Relaxed crystal structures

Cr2P2O7 (C2/c), relaxed in r2SCAN+U:
{"group": "C2/c", "cell": {"a": 20.248, "b": 8.368, "c": 9.34, "beta": 96.26}, "sites": [["Cr", "8f", 0.0105, 0.1873, 0.0232], ["Cr", "8f", 0.1638, 0.3149, 0.1597], ["Cr", "8f", 0.179, 0.3124, 0.6902], ["P", "8f", 0.0625, 0.4813, 0.8526], ["P", "8f", 0.1064, 0.0133, 0.3238], ["P", "8f", 0.2327, 0.0172, 0.5314], ["O", "4e", 0, 0.5869, 0.25], ["O", "8f", 0.0445, 0.0017, 0.406], ["O", "8f", 0.0474, 0.3573, 0.4097], ["O", "8f", 0.0755, 0.3522, 0.9664], ["O", "8f", 0.0987, 0.1468, 0.2135], ["O", "8f", 0.1236, 0.1447, 0.764], ["O", "8f", 0.1204, 0.4913, 0.7582], ["O", "8f", 0.1638, 0.0697, 0.445], ["O", "8f", 0.2163, 0.4964, 0.5789], ["O", "8f", 0.2267, 0.1408, 0.1068], ["O", "8f", 0.248, 0.1563, 0.6337]]}

MgCrRhO4 (Imma), relaxed in r2SCAN+U:
{"group": "Imma", "cell": {"a": 6.062, "b": 5.897, "c": 8.412}, "sites": [["Cr", "4a", 0, 0, 0], ["Rh", "4d", 0.25, 0.25, 0.75], ["Mg", "4e", 0, 0.25, 0.379], ["O", "8h", 0, -0.017, 0.2368], ["O", "8i", 0.2244, 0.25, -0.0053]]}
